Relaxed surfaces of LiCu2PSe4 (Pmn21)

Miller indices refer to the conventional cell with roughly a = 7.8 Å, b = 6.7 Å, c = 6.5 Å. A slab's termination, or an adsorbate's site, needn't be the most stable one. Unless it was free, the lattice is the bulk crystal's, which may come from another functional.

A (113) slab (24 Cu, 12 Li, 12 P and 48 Se atoms), relaxed in r2SCAN+rVV10 with the first 35 atoms held:
96
Lattice="10.3376 0 0 2.2783 16.516 0 0 0 25.6523" pbc="T T F"
Se 11.756 15.202 10.607
Li 0.629 0.69 10.738
Cu 4.045 8.589 10.992
Se 4.812 6.332 11.135
Se 8.177 14.389 11.131
Cu 9.71 16.237 11.248
Li 10.848 7.546 11.325
Se 1.373 5.118 11.555
Se 4.738 13.238 11.7
P 6.1 15.022 11.702
Se 8.131 4.175 11.766
Cu 7.054 6.29 11.955
Se 11.488 11.86 12.19
Cu 2.495 13.852 12.246
P 3.45 5.081 12.407
Se 4.194 2.964 12.457
Se 7.551 10.517 12.569
Li 9.04 12.522 12.699
Cu 10.177 3.905 12.953
Se 0.607 1.648 13.096
Se 3.971 9.705 13.092
Cu 5.505 11.553 13.209
Li 6.642 2.862 13.286
Se 7.505 0.434 13.516
Se 10.87 8.554 13.662
P 1.895 10.338 13.664
Se 6.204 16.007 13.728
Cu 2.849 1.606 13.916
Se 7.283 7.175 14.151
Cu 8.628 9.167 14.207
P 9.582 0.397 14.368
Se 2.267 14.795 14.418
Se 3.345 5.833 14.53
Li 4.835 7.837 14.66
Cu 8.25 15.736 14.915
Se 3.846 6.802 7.175
Se 3.044 15.502 7.164
Se 6.63 13.866 7.416
Se 9.977 14.316 7.505
P 1.846 7.553 7.858
Cu 1.478 1.066 7.966
Se 10.955 5.703 7.955
Se 3.041 2.803 8.153
Se 7.12 4.578 8.248
Cu 5.145 15.333 8.259
Li 8.111 15.902 8.261
Cu 5.005 8.158 8.547
Se 2.443 12.297 8.533
P 11.948 14.333 8.519
Cu 8.807 6.168 8.705
Li 4.558 4.908 8.861
Cu 8.338 13.232 8.954
Se 9.99 2.466 9.093
Se 9.072 10.969 9.089
Li 5.048 12.58 9.05
Cu 1.528 4.023 9.466
P 7.923 3.146 9.719
Se 5.629 10.014 9.653
Se 2.003 8.777 9.79
Se 6.443 1.46 9.887
Cu 11.335 10.999 9.932
Cu 4.079 2.293 10.19
Se 3.059 0.061 10.255
P 7.738 9.805 10.429
Se 8.383 7.655 10.503
Se 10.098 4.989 15.047
Cu 1.266 6.853 15.143
Se 9.068 13.494 15.055
Se 5.636 12.385 15.442
Li 4.719 14.824 15.413
Se 6.616 3.88 15.607
P 8.038 5.669 15.68
Se 1.919 11.355 15.653
Se 2.993 2.392 16.148
Cu 4.343 4.336 16.147
Cu 11.253 13.663 16.059
Cu 4.117 10.814 16.195
Se 8.597 10.166 16.354
P 7.702 12.243 16.378
Se 9.48 1.062 16.538
Cu 7.225 1.858 16.517
Li 0.635 3.129 16.538
Se 5.723 0.209 17.094
Cu 7.133 8.504 17.06
Se 4.905 8.996 17.333
Se 1.398 7.621 17.424
Cu 2.401 15.584 17.473
Se 8.232 6.521 17.65
P 3.474 7.315 17.737
Se 4.739 15.598 17.789
P 3.654 1.004 17.871
Li 10.215 11.72 17.907
Li 9.329 14.761 18.056
Se 4.332 5.472 18.282
Se 11.64 13.765 18.361
Se 7.743 12.818 18.45

A (113) slab (24 Cu, 12 Li, 12 P and 48 Se atoms), relaxed in r2SCAN+rVV10 with the first 35 atoms held:
96
Lattice="10.3376 0 0 2.2783 16.516 0 0 0 25.6523" pbc="T T F"
Se 11.756 15.202 10.607
Li 0.629 0.69 10.738
Cu 4.045 8.589 10.992
Se 4.812 6.332 11.135
Se 8.177 14.389 11.131
Cu 9.71 16.237 11.248
Li 10.848 7.546 11.325
Se 1.373 5.118 11.555
Se 4.738 13.238 11.7
P 6.1 15.022 11.702
Se 8.131 4.175 11.766
Cu 7.054 6.29 11.955
Se 11.488 11.86 12.19
Cu 2.495 13.852 12.246
P 3.45 5.081 12.407
Se 4.194 2.964 12.457
Se 7.551 10.517 12.569
Li 9.04 12.522 12.699
Cu 10.177 3.905 12.953
Se 0.607 1.648 13.096
Se 3.971 9.705 13.092
Cu 5.505 11.553 13.209
Li 6.642 2.862 13.286
Se 7.505 0.434 13.516
Se 10.87 8.554 13.662
P 1.895 10.338 13.664
Se 6.204 16.007 13.728
Cu 2.849 1.606 13.916
Se 7.283 7.175 14.151
Cu 8.628 9.167 14.207
P 9.582 0.397 14.368
Se 2.267 14.795 14.418
Se 3.345 5.833 14.53
Li 4.835 7.837 14.66
Cu 8.25 15.736 14.915
Se 2.984 15.552 7.132
Se 3.857 6.799 7.179
Se 6.585 13.886 7.493
Se 9.971 14.285 7.516
P 1.854 7.583 7.829
Se 10.947 5.736 7.92
Cu 1.486 1.078 7.976
Se 3.043 2.81 8.179
Li 8.132 15.907 8.226
Se 7.118 4.591 8.253
Cu 5.066 15.379 8.255
Se 2.45 12.314 8.533
P 11.938 14.344 8.509
Cu 5.012 8.155 8.553
Cu 8.81 6.185 8.688
Li 4.548 4.906 8.866
Cu 8.309 13.224 8.98
Se 9.993 2.471 9.1
Se 9.085 10.979 9.106
Li 5.023 12.585 9.077
Cu 1.494 4.053 9.443
P 7.931 3.159 9.715
Se 5.631 10.017 9.653
Se 2.003 8.773 9.792
Se 6.464 1.456 9.871
Cu 11.357 10.997 9.932
Cu 4.126 2.264 10.191
Se 3.059 0.069 10.266
P 7.737 9.806 10.431
Se 8.378 7.655 10.5
Se 10.098 4.989 15.048
Cu 1.267 6.851 15.139
Se 9.078 13.497 15.06
Se 5.637 12.392 15.434
Li 4.715 14.825 15.418
Se 6.614 3.877 15.615
P 8.037 5.667 15.679
Se 1.917 11.345 15.66
Se 2.99 2.389 16.148
Cu 4.338 4.332 16.137
Cu 11.272 13.65 16.067
Cu 4.119 10.828 16.202
Se 8.59 10.167 16.351
P 7.701 12.247 16.373
Se 9.492 1.06 16.532
Cu 7.242 1.85 16.508
Li 0.635 3.13 16.534
Se 5.721 0.215 17.088
Cu 7.119 8.511 17.068
Se 1.411 7.651 17.405
Se 4.909 9.047 17.4
Cu 2.395 15.565 17.478
Se 8.231 6.534 17.644
P 3.482 7.353 17.757
Se 4.735 15.595 17.793
P 3.654 0.996 17.861
Li 10.189 11.721 17.93
Li 9.319 14.764 18.047
Se 4.359 5.503 18.248
Se 7.735 12.814 18.447
Se 11.624 13.759 18.376

A (112) slab (16 Cu, 8 Li, 8 P and 32 Se atoms), relaxed in r2SCAN+rVV10 with the first 24 atoms held:
64
Lattice="10.3376 0 0 -1.927 11.9931 0 0 0 24.5663" pbc="T T F"
Li -1.298 9.229 10.435
Se 1.373 1.739 10.517
Se 7.551 7.231 10.634
Cu 7.054 2.96 10.719
Se 8.131 0.843 10.88
Cu 5.505 8.357 11.096
Se 3.971 6.515 11.283
P 3.45 1.841 11.364
P 1.895 7.233 11.743
Se 2.267 11.754 11.759
Se 0.532 5.472 12.033
Cu 10.177 0.77 12.095
Cu 8.628 6.167 12.471
Se -1.32 10.56 12.604
Li 4.715 11.789 12.593
Se 7.283 4.193 12.742
Li 4.835 4.929 13.135
Se 5.578 9.431 13.218
Se 3.345 2.93 13.335
Cu 0.922 10.653 13.42
Se 1.999 8.535 13.58
Cu 1.299 4.057 13.797
Se -0.234 2.215 13.984
P 7.655 9.534 14.064
Se 7.157 0.574 7.244
Se 9.117 7.124 7.296
Se 1.221 10.967 7.599
Se 2.393 5.366 7.686
Se 5.801 5.755 7.718
Li 4.672 0.933 7.971
Cu 7.645 2.588 8.117
Li 3.897 7.518 8.08
Cu 0.893 6.903 8.374
Se 8.1 10.708 8.465
P 7.778 6.126 8.666
P 6.099 11.51 9.015
Cu -0.276 11.968 8.994
Se 8.691 4.163 9.322
Cu 4.1 5.082 9.325
Se 4.619 9.834 9.417
Li 1.04 4.286 9.604
Cu 2.275 10.7 9.633
Se 4.801 2.831 9.841
Se 1.169 8.533 10.064
P 7.98 2.858 14.44
Se 8.572 7.483 14.456
Se 6.516 1.162 14.643
Cu 4.115 8.322 14.748
Cu 4.406 2.082 15.28
Se 4.888 6.212 15.401
Se 1.243 11.944 15.415
Li 0.619 0.396 15.562
Se 1.644 5.564 15.615
Cu 7.188 6.008 15.589
Li 0.524 7.799 15.582
Cu 5.281 11.222 15.707
Se 7.502 10.476 16.055
Cu -0.347 4.725 16.153
Se 7.919 3.91 16.436
Se 3.885 9.681 16.769
P 1.822 10.352 16.808
P 3.496 5.317 17.051
Se 3.967 3.189 17.258
Se 0.388 9.184 17.797

A (112) slab (16 Cu, 8 Li, 8 P and 32 Se atoms), relaxed in r2SCAN+rVV10 with the first 24 atoms held:
64
Lattice="10.3376 0 0 -1.927 11.9931 0 0 0 24.5663" pbc="T T F"
Li -1.298 9.229 10.435
Se 1.373 1.739 10.517
Se 7.551 7.231 10.634
Cu 7.054 2.96 10.719
Se 8.131 0.843 10.88
Cu 5.505 8.357 11.096
Se 3.971 6.515 11.283
P 3.45 1.841 11.364
P 1.895 7.233 11.743
Se 2.267 11.754 11.759
Se 0.532 5.472 12.033
Cu 10.177 0.77 12.095
Cu 8.628 6.167 12.471
Se -1.32 10.56 12.604
Li 4.715 11.789 12.593
Se 7.283 4.193 12.742
Li 4.835 4.929 13.135
Se 5.578 9.431 13.218
Se 3.345 2.93 13.335
Cu 0.922 10.653 13.42
Se 1.999 8.535 13.58
Cu 1.299 4.057 13.797
Se -0.234 2.215 13.984
P 7.655 9.534 14.064
Se 7.152 0.575 7.258
Se 8.971 7.286 7.284
Se 1.233 11.014 7.598
Se 5.768 5.707 7.746
Se 2.302 5.432 7.789
Li 4.689 0.947 8.008
Cu 7.651 2.588 8.129
Li 3.901 7.501 8.08
Cu 0.695 6.94 8.312
Se 8.09 10.709 8.473
P 7.724 6.144 8.65
P 6.091 11.498 9.021
Cu -0.297 11.991 8.971
Se 8.688 4.197 9.295
Cu 4.023 5.069 9.358
Se 4.611 9.82 9.427
Li 1.006 4.294 9.643
Cu 2.262 10.663 9.639
Se 4.803 2.848 9.859
Se 1.176 8.512 10.041
P 7.981 2.856 14.438
Se 8.576 7.484 14.452
Se 6.519 1.159 14.646
Cu 4.113 8.33 14.752
Cu 4.406 2.076 15.277
Se 4.894 6.216 15.393
Se 1.252 11.94 15.416
Li 0.629 0.38 15.533
Se 1.643 5.573 15.608
Cu 7.197 6.002 15.583
Li 0.521 7.809 15.587
Cu 5.286 11.218 15.707
Cu -0.351 4.736 16.14
Se 7.508 10.474 16.055
Se 7.921 3.908 16.436
Se 3.891 9.681 16.775
P 1.826 10.352 16.819
P 3.5 5.32 17.04
Se 3.962 3.193 17.25
Se 0.393 9.175 17.8

A (013) slab (24 Cu, 12 Li, 12 P and 48 Se atoms), relaxed in r2SCAN+rVV10 with the first 38 atoms held:
96
Lattice="7.962 0 0 0 20.7831 0 0 0 26.1144" pbc="T T F"
Li 3.981 6.306 10.845
P 0 6.132 10.95
Se 0 12.941 11.117
Se 3.981 13.396 11.233
P 3.981 15.641 11.235
Se 3.981 1.979 11.301
Li 0 15.438 11.251
Se 0 1.678 11.661
Cu 1.954 3.006 12.011
Cu 6.008 3.006 12.011
Se 2.15 10.123 12.204
Se 5.812 10.123 12.204
Cu 2.027 12.522 12.293
Cu 5.935 12.522 12.293
Se 1.831 19.409 12.56
Se 6.131 19.409 12.56
Li 3.981 0.031 12.869
P 0 20.64 12.974
Se 0 6.666 13.14
Se 3.981 7.121 13.257
Li 0 9.163 13.275
P 3.981 9.366 13.258
Se 3.981 16.487 13.325
Se 0 16.186 13.684
Cu 1.954 17.514 14.034
Cu 6.008 17.514 14.034
Se 2.15 3.848 14.227
Se 5.812 3.848 14.227
Cu 2.027 6.247 14.316
Cu 5.935 6.247 14.316
Se 1.831 13.134 14.584
Se 6.131 13.134 14.584
Li 3.981 14.539 14.892
P 0 14.365 14.997
Se 0 0.391 15.164
Se 3.981 0.846 15.28
Li 0 2.888 15.298
P 3.981 3.09 15.282
Se 0 4.194 6.838
Se 3.981 14.922 7.212
P 3.981 7.118 7.348
Se 3.981 4.947 7.492
Li 0 6.5 7.533
Se 0 14.203 7.7
Se 2.176 1.741 8.065
Se 5.786 1.741 8.065
Cu 1.829 4.093 8.273
Cu 6.133 4.093 8.273
Cu 2.053 15.093 8.308
Cu 5.909 15.093 8.308
Se 1.816 11.189 8.4
Se 6.146 11.189 8.4
Li 3.981 12.76 8.64
P 0 12.31 8.927
Se 0 19.024 8.856
Li 0 0.721 9.2
P 3.981 1.136 9.189
Se 3.981 19.668 9.23
Se 3.981 8.179 9.313
Se 0 7.959 9.611
Cu 1.953 9.363 9.934
Cu 6.009 9.363 9.934
Se 2.142 16.481 10.198
Se 5.82 16.481 10.198
Cu 1.883 18.94 10.2
Cu 6.08 18.94 10.2
Se 1.83 4.904 10.542
Se 6.132 4.904 10.542
Se 3.981 10.365 15.277
Se 0 9.998 15.754
Cu 1.936 11.331 16.245
Cu 6.026 11.331 16.245
Se 2.201 18.25 16.271
Se 5.761 18.25 16.271
Cu 2.013 20.664 16.374
Cu 5.949 20.664 16.374
Se 1.845 7.078 16.577
Se 6.117 7.078 16.577
Li 3.981 8.483 16.975
Se 0 14.795 17.215
Li 0 17.423 17.22
P 0 8.293 17.278
Se 3.981 3.915 17.383
Cu 1.793 4.905 17.378
Cu 6.169 4.905 17.378
Se 3.981 15.187 17.362
Cu 2.092 13.702 17.526
Cu 5.871 13.702 17.526
P 3.981 17.518 17.528
Se 0 3.499 17.71
Li 3.981 1.54 18.344
Se 2.761 11.68 18.413
Se 5.201 11.68 18.413
Se 1.765 0.382 18.671
Se 6.197 0.382 18.671
P 0 1.658 19.187

A (013) slab (24 Cu, 12 Li, 12 P and 48 Se atoms), relaxed in r2SCAN+rVV10 with the first 38 atoms held:
96
Lattice="7.962 0 0 0 20.7831 0 0 0 26.1144" pbc="T T F"
Li 3.981 6.306 10.845
P 0 6.132 10.95
Se 0 12.941 11.117
Se 3.981 13.396 11.233
P 3.981 15.641 11.235
Se 3.981 1.979 11.301
Li 0 15.438 11.251
Se 0 1.678 11.661
Cu 1.954 3.006 12.011
Cu 6.008 3.006 12.011
Se 2.15 10.123 12.204
Se 5.812 10.123 12.204
Cu 2.027 12.522 12.293
Cu 5.935 12.522 12.293
Se 1.831 19.409 12.56
Se 6.131 19.409 12.56
Li 3.981 0.031 12.869
P 0 20.64 12.974
Se 0 6.666 13.14
Se 3.981 7.121 13.257
Li 0 9.163 13.275
P 3.981 9.366 13.258
Se 3.981 16.487 13.325
Se 0 16.186 13.684
Cu 1.954 17.514 14.034
Cu 6.008 17.514 14.034
Se 2.15 3.848 14.227
Se 5.812 3.848 14.227
Cu 2.027 6.247 14.316
Cu 5.935 6.247 14.316
Se 1.831 13.134 14.584
Se 6.131 13.134 14.584
Li 3.981 14.539 14.892
P 0 14.365 14.997
Se 0 0.391 15.164
Se 3.981 0.846 15.28
Li 0 2.888 15.298
P 3.981 3.09 15.282
Se 0 4.293 6.824
Se 3.981 14.884 7.207
P 3.981 7.155 7.33
Se 3.981 4.991 7.475
Li 0 6.597 7.496
Se 0 14.201 7.686
Se 2.175 1.756 8.078
Se 5.787 1.756 8.078
Cu 1.816 4.116 8.263
Cu 6.146 4.116 8.263
Cu 2.054 15.097 8.315
Cu 5.908 15.097 8.315
Se 1.815 11.189 8.4
Se 6.147 11.189 8.4
Li 3.981 12.751 8.645
P 0 12.315 8.922
Se 0 18.965 8.879
Li 0 0.681 9.198
P 3.981 1.142 9.186
Se 3.981 19.674 9.231
Se 3.981 8.181 9.321
Se 0 7.969 9.624
Cu 1.958 9.368 9.932
Cu 6.004 9.368 9.932
Se 2.142 16.484 10.203
Se 5.82 16.484 10.203
Cu 1.9 18.951 10.194
Cu 6.062 18.951 10.194
Se 1.829 4.899 10.542
Se 6.133 4.899 10.542
Se 3.981 10.361 15.278
Se 0 10.006 15.755
Cu 1.938 11.33 16.242
Cu 6.024 11.33 16.242
Se 2.198 18.245 16.274
Se 5.764 18.245 16.274
Cu 2.016 20.653 16.364
Cu 5.946 20.653 16.364
Se 1.847 7.086 16.573
Se 6.115 7.086 16.573
Li 3.981 8.491 16.986
Se 0 14.789 17.216
Li 0 17.412 17.223
P 0 8.293 17.271
Se 3.981 3.911 17.38
Cu 1.809 4.91 17.363
Cu 6.153 4.91 17.363
Se 3.981 15.194 17.357
Cu 2.098 13.707 17.53
Cu 5.864 13.707 17.53
P 3.981 17.52 17.533
Se 0 3.528 17.713
Li 3.981 1.544 18.333
Se 2.759 11.681 18.41
Se 5.203 11.681 18.41
Se 1.764 0.392 18.659
Se 6.198 0.392 18.659
P 0 1.671 19.157

A (213) slab (24 Cu, 12 Li, 12 P and 48 Se atoms), relaxed in r2SCAN+rVV10 with the first 42 atoms held:
96
Lattice="12.147 0 0 -1.9389 15.2816 0 0 0 26.6133" pbc="T T F"
Se 4.531 1.486 10.93
Cu 0.22 2.903 10.896
P -0.317 6.701 10.871
Se 10.308 8.351 10.87
Cu -0.798 10.499 10.929
Se 9.613 12.162 10.905
Li -1.418 14.496 10.886
Se 4.087 5.637 11.079
Se 2.909 13.085 11.223
Se 3.478 9.458 11.251
Li 3.733 3.399 12.328
Cu 3.214 7.409 12.448
P 2.681 11.2 12.422
Cu 2.196 15.005 12.482
Se 7.352 6.245 12.57
Se 7.213 9.949 12.565
Cu 9.709 0.453 12.733
Se 7.973 2.116 12.709
Li 9.089 4.45 12.69
Se 0.952 6.721 12.734
Cu 8.788 8.139 12.7
P 8.251 11.937 12.675
Se 6.729 13.587 12.674
Se 0.509 10.872 12.883
Se 1.269 3.039 13.027
Se -0.101 14.694 13.055
Li 0.155 8.635 14.132
P 1.041 1.154 14.225
Cu 0.556 4.959 14.285
Cu -0.365 12.644 14.252
Se 3.773 11.48 14.374
Se 3.634 15.185 14.369
P 6.611 1.891 14.479
Se 5.089 3.541 14.477
Cu 6.13 5.689 14.537
Se 4.394 7.352 14.513
Li 5.51 9.686 14.494
Se 9.52 11.957 14.538
Cu 5.209 13.374 14.503
Se 11.016 0.826 14.686
Se 9.837 8.274 14.831
Se 10.406 4.648 14.859
Se 3.531 5.918 6.816
Se 3.678 9.482 7.152
Se 4.486 1.652 7.272
P 4.703 11.42 7.446
Se 8.381 14.33 7.45
Se 9.937 2.57 7.536
Se 3.108 12.956 7.492
Li 5.129 4.171 7.571
Cu 3.937 15.104 7.931
Cu 4.652 7.494 8.007
Cu -1.602 14.551 8.011
Se -0.072 11.132 8.738
P 9.728 0.815 8.757
Se 1.744 3.226 9.042
Cu 2.892 5.46 8.989
P 3.217 1.561 9.064
Se 0.894 6.881 9.054
Li 1.731 9.379 9.124
Se 6.224 11.376 9.116
Cu 8.193 12.675 9.105
Se 0.358 14.718 9.072
Cu 9.299 4.104 9.189
Cu 1.57 12.567 9.342
Se 7.619 0.354 9.439
Se 6.997 4.261 9.364
Se 6.513 7.827 9.392
Li 5.398 13.32 10.512
Cu 6.778 2.252 10.628
P 6.243 5.995 10.621
Se 10.911 1.002 10.732
Cu 5.765 9.681 10.721
Se 10.792 4.699 10.876
Cu 9.751 2.588 15.547
Cu 3.098 3.369 15.637
Cu 8.612 10.07 15.598
Li 1.404 14.566 15.758
Cu 2.037 11.624 15.93
Li 8.711 13.874 15.931
Se 1.982 1.376 16.205
P 9.754 6.411 16.208
Se 1.811 5.175 16.279
P 2.935 7.108 16.251
Se 1.498 8.774 16.319
Se 7.709 1.876 16.401
Se 7.48 6.11 16.48
Se 0.117 12.594 16.601
Se 6.256 13.712 16.626
Li 6.362 3.954 16.781
Se 6.71 9.995 16.845
Cu 6.078 7.83 17.206
P 5.661 11.885 17.674
Se 3.47 11.849 17.89
Li 3.122 9.362 18.135
Se 4.099 7.029 18.153

A (312) slab (24 Cu, 12 Li, 12 P and 48 Se atoms), relaxed in r2SCAN+rVV10 with the first 47 atoms held:
96
Lattice="12.147 0 0 3.8086 14.1445 0 0 0 28.2278" pbc="T T F"
Li 7.343 1.799 11.413
Se 2.774 7.422 11.421
Se 12.573 10.647 11.365
Se 5.869 9.733 11.708
Li 0.551 0.759 11.805
Se 3.561 12.538 11.948
Cu 10.301 3.931 12.046
Se 9.309 12.066 12.126
Cu 3.728 3.208 12.318
P 13.399 6.152 12.475
Se 3.015 0.927 12.573
P 6.822 5.423 12.749
Se 8.458 0.013 12.917
Se 6.025 3.334 12.958
Cu 4.294 8.425 12.967
Cu 9.868 7.702 13.238
Se 8.994 5.464 13.313
Se 11.342 2.238 13.37
Li 7.572 10.76 13.362
Se 2.29 4.55 13.657
Li 12.927 9.72 13.754
Se 12.129 7.355 13.897
Cu 10.53 12.892 13.995
Se 5.73 6.883 14.075
Cu 3.958 12.17 14.267
P 9.82 0.968 14.424
Se 3.245 9.888 14.522
P 3.243 0.239 14.698
Cu 12.862 3.241 14.915
Se 8.687 8.975 14.865
Se 6.255 12.295 14.907
Cu 6.289 2.519 15.187
Se 5.416 0.28 15.262
Li 3.993 5.577 15.311
Se 11.572 11.2 15.319
Se 14.667 13.511 15.606
Li 9.348 4.537 15.702
Se 8.551 2.171 15.846
Cu 6.951 7.709 15.944
Se 2.151 1.7 16.023
Cu 12.526 6.986 16.216
P 10.05 9.93 16.373
Se 11.813 4.705 16.471
P 3.473 9.201 16.647
Se 5.109 3.791 16.814
Se 2.676 7.112 16.856
Cu 13.091 12.203 16.864
Se 3.311 1.373 7.057
Se 5.991 3.63 7.489
Cu 1.852 0.322 8.532
P 4.576 2.336 8.521
P 10.036 1.616 8.665
Se 10.148 11.192 8.673
Se 3.571 10.393 8.917
Cu 10.884 13.397 9.014
Se 13.192 13.606 8.996
Cu 7.274 4.18 9.337
Se 6.416 12.451 9.374
Se 12.206 1.513 9.45
Se 5.577 0.821 9.895
Li 4.224 5.945 9.891
Cu 1.046 3.51 10.044
Se 3.349 3.648 9.998
Se 9.106 3.068 10.196
Cu 14.222 9.356 10.362
P 4.802 11.306 10.448
Se 6.658 6.097 10.608
P 10.395 10.602 10.734
Cu 7.527 8.328 10.862
Se 9.806 8.436 10.923
Se 12.005 5.276 10.959
Cu 7.782 13.542 10.976
Cu 13.443 12.885 11.245
Cu 6.941 11.123 16.73
Li 0.19 0.608 17.183
Se 5.671 9.236 17.244
Se 7.916 5.957 17.326
Li 10.315 13.198 17.366
Cu 3.109 3.082 17.635
Se 11.219 8.431 17.603
Se 8.935 11.055 17.928
Se 14.723 10.738 17.953
Cu 8.743 1.322 18.085
Cu 9.903 6.627 18.287
P 6.464 4.502 18.464
P 11.995 3.981 18.629
Cu 3.294 5.713 18.605
Li 6.466 7.515 18.813
Li 12.267 10.683 18.797
Se 11.115 1.944 18.91
Se 12.297 13.256 18.851
Se 7.275 2.705 19.425
Se 1.969 3.951 19.407
Se 5.281 5.667 19.93
Se 10.993 5.421 19.994
Li 9.511 3.421 20.172

A (023) slab (24 Cu, 12 Li, 12 P and 48 Se atoms), relaxed in r2SCAN+rVV10 with the first 32 atoms held:
96
Lattice="7.962 0 0 0 23.5369 0 0 0 23.656" pbc="T T F"
P 3.981 15.544 10.643
Cu 2.027 3.806 10.683
Cu 5.935 3.806 10.683
Se 3.981 7.902 10.658
Li 0 15.352 10.712
Li 3.981 20.964 10.888
Se 1.831 19.526 10.952
Se 6.131 19.526 10.952
P 0 20.823 11.034
Se 0 7.704 11.083
Cu 1.954 9.078 11.078
Cu 6.008 9.078 11.078
Se 2.15 1.465 11.216
Se 5.812 1.465 11.216
Se 0 12.906 11.226
Se 3.981 13.375 11.221
P 3.981 1.005 12.43
Se 3.981 16.9 12.444
Li 0 0.814 12.498
Cu 2.027 12.804 12.47
Cu 5.935 12.804 12.47
Se 1.831 4.988 12.739
Se 6.131 4.988 12.739
Li 3.981 6.425 12.674
P 0 6.284 12.821
Se 0 16.702 12.87
Cu 1.954 18.076 12.865
Cu 6.008 18.076 12.865
Se 2.15 10.463 13.002
Se 5.812 10.463 13.002
Se 0 21.904 13.012
Se 3.981 22.373 13.007
Se 3.981 13.191 6.72
Se 1.775 1.382 7.227
Se 6.187 1.382 7.227
P 3.981 21.026 7.169
P 0 2.727 7.381
Se 0 18.056 7.41
Li 3.981 2.635 7.529
Se 0 13.403 7.539
Li 0 20.462 7.451
Se 2.163 6.661 7.556
Se 5.799 6.661 7.556
Se 3.981 18.959 7.815
Cu 2.348 14.284 7.864
Cu 5.614 14.284 7.864
Cu 1.35 8.547 8.513
Cu 6.612 8.547 8.513
Cu 1.801 18.395 8.846
Cu 6.161 18.395 8.846
P 3.981 6.451 8.853
Li 3.981 12.135 8.921
Se 3.981 22.397 8.937
Li 0 6.038 9.022
Se 1.837 10.665 9.149
Se 6.125 10.665 9.149
Cu 1.966 0.125 9.234
Cu 5.996 0.125 9.234
P 0 11.954 9.209
Se 0 22.258 9.261
Se 2.152 16.039 9.419
Se 5.81 16.039 9.419
Se 0 3.622 9.514
Se 3.981 4.3 9.497
Se 3.981 2.423 14.171
P 3.981 10.007 14.251
Cu 2.032 21.783 14.271
Cu 5.93 21.783 14.271
Li 0 9.872 14.408
Se 1.865 14.017 14.5
Se 6.097 14.017 14.5
Se 0 2.254 14.691
P 0 15.332 14.688
Li 3.981 15.585 14.683
Cu 1.943 3.611 14.79
Cu 6.019 3.611 14.79
Se 0 7.352 14.804
Se 2.181 19.475 14.771
Se 5.781 19.475 14.771
Se 3.981 7.813 14.944
Cu 2.076 6.442 15.459
Cu 5.886 6.442 15.459
Cu 1.351 12.123 15.758
Cu 6.611 12.123 15.758
Li 0 18.611 15.788
Se 3.981 11.475 15.897
Li 3.981 0.683 16.031
P 3.981 19.09 16.185
Se 1.778 22.949 16.322
Se 6.184 22.949 16.322
P 0 0.741 16.419
Se 0 16.247 16.597
Se 2.754 4.663 16.723
Se 5.208 4.663 16.723
Se 3.981 17.005 16.729
Se 0 10.617 16.766

A (001) slab (8 Cu, 4 Li, 4 P and 16 Se atoms), relaxed in r2SCAN+rVV10 with the first 16 atoms held:
32
Lattice="6.5934 0 0 0 7.962 0 0 0 24.6978" pbc="T T F"
Se 1.348 0 10.259
Se 4.364 2.15 10.428
Se 4.364 5.812 10.428
Se 0.951 3.981 10.509
Li 5.607 0 11.153
Cu 2.108 2.027 11.25
P 5.409 3.981 11.2
Cu 2.108 5.935 11.25
Se 5.245 3.981 13.448
Se 2.229 1.831 13.618
Se 2.229 6.131 13.618
Se 5.642 0 13.698
Li 0.987 3.981 14.342
P 1.185 0 14.389
Cu 4.485 1.954 14.439
Cu 4.485 6.008 14.439
Se 5.206 3.981 6.997
Se 2.237 1.794 7.16
Se 2.237 6.168 7.16
Se 5.671 0 7.297
Li 0.954 3.981 7.892
P 1.249 0 7.987
Cu 4.51 2.017 7.991
Cu 4.51 5.945 7.991
Se 1.363 0 16.654
Se 4.582 2.16 16.828
Se 4.582 5.802 16.828
Se 0.988 3.981 16.919
Cu 2.298 2.113 16.982
Cu 2.298 5.849 16.982
Li 5.601 0 17.428
P 5.497 3.981 17.876

A (121) slab (16 Cu, 8 Li, 8 P and 32 Se atoms), relaxed in r2SCAN+rVV10 with the first 28 atoms held:
64
Lattice="10.2018 0 0 2.2262 11.9412 0 0 0 27.3858" pbc="T T F"
Se 8.629 2.163 11.551
Cu 9.69 4.301 11.58
P 3.096 2.741 11.654
Se 2.803 10.596 11.986
Se 6.12 9.099 12.052
Li 7.345 11.378 12.07
Cu 10.803 9.764 12.347
Se 1.69 4.294 12.487
Se 8.363 6.012 12.567
Cu 2.653 6.415 12.98
Se 3.528 1.112 13.137
Li 6.232 4.676 13.174
Se 9.476 11.341 13.536
P 8.197 1.433 13.63
Cu 3.766 11.878 13.746
Se 11.221 7.921 13.831
Se 4.641 6.313 14.3
Cu 5.703 8.452 14.329
P 9.31 6.891 14.403
Se 6.791 2.805 14.735
Se 10.108 1.308 14.8
Li 1.131 3.587 14.819
Cu 4.589 1.973 15.095
Se 7.904 8.445 15.235
Se 4.375 10.162 15.316
Cu 8.867 10.565 15.729
Se 9.742 5.262 15.886
Li 2.244 8.827 15.922
Se 8.316 9.61 7.139
Se 10.977 11.805 8.335
Li 8.656 7.489 8.36
Cu 2.593 10.514 8.493
Se 4.691 9.734 8.781
P 9.192 10.521 8.861
Cu 5.419 11.878 9.411
Se 5.521 0.203 9.617
Se 7.545 5.607 9.562
Se 2.109 1.949 9.826
Cu 5.418 6.081 10.304
Li 10.21 0.544 10.405
Se 9.643 8.92 10.394
Cu 6.463 1.983 10.712
Se 3.36 7.111 10.771
Cu 7.505 7.579 10.87
P 4.195 9.163 10.906
Se 5.02 3.774 11.068
Cu 7.538 4.524 16.102
Se 3.264 3.532 16.346
P 4.21 5.515 16.371
Se 5.069 0.168 16.617
Cu 10.045 0.034 16.804
Se 10.774 10.281 17.081
P 5.372 11.15 17.094
Se 6.061 5.481 17.593
Cu 10.662 6.614 17.561
Se 2.766 6.818 17.599
Li 7.26 7.811 17.64
Se 1.797 0.818 17.832
Cu 3.655 8.627 18.696
Se 5.75 9.673 18.722
Se 9.349 7.668 19.115
P 10.265 9.736 19.288
Li 3.679 11.14 19.707
Se 2.056 9.347 20.256
